Relaxed structures: SrSnO3/PbSnO3 on SrHfO3(001)

Each layer is strained to the substrate's lattice, and an alloy is one ordered cell. In a superlattice, the layers' middles were held while the interfaces relaxed.

Bulk SrSnO3, strained in its (001) plane, started from a⁻a⁻c⁻ tilts (SrSnO3), relaxed in r2SCAN:
{"group": "C2/c", "cell": {"a": 9.882, "b": 5.78, "c": 5.78, "beta": 125.79}, "sites": [["O", "4e", 0, 0.1762, 0.75], ["O", "8f", 0.2102, 0.4999, 0.71], ["Sn", "4c", 0.25, 0.25, 0], ["Sr", "4e", 0, 0.2574, 0.25]]}

A superlattice of the two layers (72 O, 11 Pb, 24 Sn and 13 Sr atoms), relaxed in r2SCAN:
120
Lattice="5.78 0 0 0 5.78 0 0 0 48.3367" pbc="T T T"
Sn 0.02 0.009 -0.004
Sn 2.87 2.899 -0.004
O 4.174 1.283 0.261
O 4.496 4.173 0.261
O 0.378 0.007 2.02
O 2.512 2.899 2.02
Pb 5.713 2.851 2.012
Pb 2.958 5.739 2.011
O 4.227 1.337 3.728
O 4.443 4.227 3.728
Sn 2.892 2.888 4.044
Sn 5.778 5.778 4.044
O 1.348 1.537 4.357
O 1.542 4.427 4.358
Pb 2.816 0.049 6.066
Pb 0.074 2.94 6.066
O 3.27 2.868 6.066
O 5.4 5.756 6.066
O 1.36 1.528 7.77
O 1.53 4.418 7.77
Sn 0 0 8.089
Sn 2.89 2.89 8.089
O 4.25 1.362 8.408
O 4.42 4.252 8.408
O 0.382 0.022 10.111
Pb 5.707 2.842 10.111
O 2.508 2.912 10.111
Pb 2.963 5.732 10.111
O 4.25 1.362 11.814
O 4.42 4.252 11.814
Sn 0 0 12.133
Sn 2.89 2.89 12.133
O 1.36 1.528 12.452
O 1.53 4.418 12.452
Pb 2.817 0.048 14.155
Pb 0.073 2.938 14.155
O 3.272 2.868 14.155
O 5.398 5.758 14.155
O 1.351 1.535 15.863
O 1.533 4.421 15.859
Sn 5.779 0.001 16.178
Sn 2.89 2.888 16.177
O 4.244 1.356 16.496
O 4.432 4.239 16.494
O 0.375 0.014 18.201
Pb 5.706 2.847 18.195
O 2.507 2.923 18.199
Pb 2.96 5.717 18.213
O 4.445 4.23 19.915
O 4.192 1.309 19.952
Sn 0.013 0.004 20.225
Sn 2.88 2.901 20.22
O 1.581 4.471 20.545
O 1.337 1.555 20.552
Sr 2.865 0.136 22.248
O 3.269 2.831 22.239
O 5.374 5.738 22.239
Pb 0.073 2.977 22.251
O 1.295 1.598 23.973
O 1.616 4.506 23.976
Sn 2.903 2.897 24.255
Sn 5.773 5.773 24.25
O 4.172 1.288 24.55
O 4.481 4.196 24.584
O 0.406 0.092 26.258
Sr 5.75 2.74 26.262
O 2.481 2.969 26.261
Sr 2.918 5.638 26.27
O 4.17 1.283 27.976
O 4.504 4.17 27.975
Sn 0 0.001 28.266
Sn 2.891 2.892 28.267
O 1.279 1.611 28.56
O 1.614 4.503 28.558
Sr 2.859 0.151 30.274
O 3.297 2.807 30.273
Sr 0.032 3.04 30.273
O 5.374 5.696 30.273
O 1.278 1.609 31.986
O 1.612 4.5 31.986
Sn 0 0 32.279
Sn 2.89 2.89 32.279
O 4.168 1.28 32.573
O 4.502 4.17 32.573
O 0.407 0.084 34.287
Sr 5.748 2.741 34.287
O 2.483 2.974 34.287
Sr 2.922 5.631 34.287
O 4.168 1.28 36
O 4.502 4.17 36
Sn 0 0 36.294
Sn 2.89 2.89 36.294
O 1.278 1.609 36.587
O 1.612 4.5 36.587
Sr 2.858 0.149 38.301
O 3.297 2.806 38.301
Sr 0.032 3.039 38.301
O 5.373 5.696 38.301
O 1.278 1.611 40.014
O 1.612 4.501 40.014
Sn 0 0.001 40.307
Sn 2.89 2.891 40.307
O 4.168 1.281 40.6
O 4.502 4.171 40.6
O 0.406 0.086 42.313
Sr 5.749 2.741 42.313
O 2.484 2.976 42.313
Sr 2.921 5.631 42.313
O 4.167 1.281 44.028
O 4.503 4.171 44.028
Sn 0.001 0.002 44.32
Sn 2.89 2.892 44.32
O 1.279 1.611 44.608
O 1.612 4.501 44.608
Sr 2.863 0.151 46.315
O 3.298 2.81 46.327
Sr 0.027 3.041 46.315
O 5.372 5.7 46.327
O 1.307 1.579 47.997
O 1.583 4.469 47.997
